Relaxed surfaces of CdP2 (Pna21)

Miller indices refer to the conventional cell with roughly a = 9.9 Å, b = 5.4 Å, c = 5.2 Å. A slab's termination, or an adsorbate's site, needn't be the most stable one. Unless it was free, the lattice is the bulk crystal's, which may come from another functional.

A (100) slab (8 Cd and 16 P atoms), relaxed in r2SCAN:
24
Lattice="5.2015 0 0 0 5.4338 0 0 0 32.3004" pbc="T T F"
P 1.972 2.911 7.33
Cd 3.681 4.78 7.604
P 3.085 1.566 8.63
P 0.586 3.92 8.758
P 4.707 2.415 9.892
Cd 1.291 0.559 10.212
Cd 3.914 3.29 12.156
P 2.112 5.135 12.475
P 3.136 1.252 13.602
P 0.536 4.229 13.734
P 4.712 0.344 14.859
Cd 1.31 2.19 15.179
Cd 3.911 4.907 17.122
P 2.111 3.061 17.441
P 3.137 1.512 18.567
P 0.535 3.969 18.699
P 4.713 2.418 19.826
Cd 1.313 0.573 20.144
Cd 3.892 3.276 22.088
P 2.106 5.132 22.408
P 3.187 1.203 23.542
P 0.484 4.283 23.671
Cd 1.08 2.063 24.696
P 4.572 0.194 24.971

A (110) slab (12 Cd and 24 P atoms), relaxed in r2SCAN:
36
Lattice="5.2015 0 0 0 11.3209 0 0 0 28.1916" pbc="T T F"
Cd 1.321 1.762 8.115
P 0.283 3.963 8.107
P 3.232 9.512 8.071
P 2.1 5.22 8.307
Cd 1.489 7.635 8.564
P 2.212 11.077 9.156
P 4.673 8.821 9.634
P 4.617 3.528 10.096
P 2.987 5.018 10.289
P 0.525 10.513 10.488
Cd 3.957 1.09 10.582
Cd 3.849 7.2 11.453
Cd 1.212 4.07 11.894
P 3.089 0.744 13.007
Cd 1.246 10.237 12.983
P 0.474 6.306 13.054
P 2.056 7.841 13.233
P 2.053 2.504 13.757
P 4.653 0.104 14.435
P 4.657 6.088 14.958
P 3.075 7.623 15.137
P 0.488 1.864 15.184
Cd 3.846 3.692 15.208
Cd 3.813 9.859 16.297
Cd 1.248 6.729 16.739
Cd 1.356 1.518 17.609
P 3.126 3.416 17.703
P 0.386 8.911 17.903
P 2.017 10.401 18.096
P 2.073 5.108 18.558
P 4.813 2.852 19.035
Cd 4.09 6.294 19.628
P 4.701 8.71 19.884
Cd 3.922 0.846 20.077
P 0.631 4.417 20.121
P 2.884 9.966 20.085

A (111) slab (12 Cd and 24 P atoms), relaxed in r2SCAN with the first 12 atoms held:
36
Lattice="7.5221 0 0 3.5968 10.6186 0 0 0 23.4026" pbc="T T F"
Cd 7.877 7.86 10.704
P 5.934 6.15 10.772
P 2.362 6.206 10.987
P 5.687 1.991 11.281
Cd 3.109 2.283 11.413
Cd 4.116 9.677 11.392
P 4.188 7.143 11.696
Cd 6.87 4.1 12.101
P 1.926 4.406 12.195
P 6.098 0.296 12.575
P 7.949 9.558 12.61
P 2.526 0.112 12.698
P 9.492 7.403 7.068
P 6.028 7.405 7.3
P 1.882 3.225 7.575
Cd 3.945 8.759 7.8
P 7.852 8.262 8.142
Cd 7.1 3.832 8.295
Cd 4.14 0.115 8.439
Cd 2.877 5.394 8.538
P 5.519 5.743 8.653
P 2.188 1.657 9.008
P 0.442 0.306 9.117
P 6.16 1.513 9.155
Cd 4.373 6.308 14.215
P 2.314 4.764 14.312
P 6.379 4.718 14.548
P 2.066 0.672 14.79
Cd 7.995 8.153 14.852
Cd 7.007 1.154 14.972
Cd 3.615 2.618 15.229
P 8.162 5.661 15.39
P 4.226 8.378 15.771
P 10.014 9.417 15.913
P 5.903 3.183 16.006
P 6.039 9.497 15.967

A (011) slab (12 Cd and 24 P atoms), relaxed in r2SCAN with the first 12 atoms held:
36
Lattice="7.5221 0 0 0 9.9316 0 0 0 24.218" pbc="T T F"
P 2.09 1.192 10.947
P 5.851 3.774 10.947
Cd 7.035 1.511 10.968
Cd 3.273 3.454 10.968
Cd 0.683 6.477 12.089
Cd 4.444 8.42 12.089
P 2.502 0.064 12.758
P 6.263 4.902 12.758
P 2.69 5.03 12.938
P 6.451 9.867 12.938
P 4.517 6.157 13.271
P 0.756 8.74 13.271
P 5.761 0.994 6.974
P 2 3.972 6.974
Cd 3.53 2.034 7.446
Cd 7.291 2.932 7.446
Cd 4.294 6.429 8.862
Cd 0.533 8.468 8.862
P 6.113 0.14 8.953
P 2.352 4.826 8.953
P 2.583 0.049 9.101
P 6.344 4.917 9.101
P 0.622 6.067 9.519
P 4.383 8.831 9.519
Cd 3.5 1.611 14.645
Cd 7.261 3.355 14.645
P 6.013 1.191 14.689
P 2.252 3.775 14.689
Cd 4.561 6.359 15.913
Cd 0.8 8.538 15.913
P 6.303 0.047 16.512
P 2.542 4.919 16.512
P 6.598 4.977 16.527
P 2.837 9.92 16.527
P 0.759 6.096 16.715
P 4.52 8.802 16.715
